Relaxed structures: I41md NbAs(001) on F-43m BAs(110)

4 cells of NbAs(001) on 3 of BAs(110), with [1-10] along [001]; the film is strained by +3.8% and −2.1% in the plane and −0.5% along its normal. The learned potential PET-MAD placed the film on the substrate, for up to three pairs of terminations. DFT then relaxed up to 6 Å on each side of the interface, with the rest of the substrate held and the rest of the film rigid, and the same atoms of each slab alone.

The strained slab of I41md NbAs(001) alone (16 As and 16 Nb atoms), relaxed in r2SCAN+rVV10:
32
Lattice="0 4.7805 0 -10.1409 0 0 0 0 22.4" pbc="T T F"
Nb -9.499 1.736 6.338
Nb -4.428 1.735 6.338
Nb -6.559 4.145 6.34
Nb -1.488 4.146 6.341
As -6.907 1.758 7.087
As -1.837 1.759 7.087
As -9.151 4.124 7.088
As -4.081 4.123 7.088
Nb -8.028 0.55 9.095
Nb -2.957 0.55 9.095
Nb -5.494 2.941 9.052
Nb -0.423 2.941 9.051
As -5.493 0.55 10.033
As -0.422 0.55 10.033
As -8.029 2.94 10.047
As -2.958 2.94 10.047
Nb -6.761 1.745 11.992
Nb -1.69 1.745 11.992
Nb -9.296 4.136 11.992
Nb -4.225 4.136 11.992
As -9.295 1.746 12.96
As -4.225 1.746 12.96
As -6.76 4.136 12.96
As -1.69 4.136 12.96
Nb -5.494 0.557 14.947
Nb -0.423 0.557 14.947
Nb -8.029 2.947 14.947
Nb -2.958 2.947 14.947
As -8.031 0.554 15.88
As -2.961 0.554 15.88
As -5.496 2.945 15.88
As -0.426 2.945 15.88
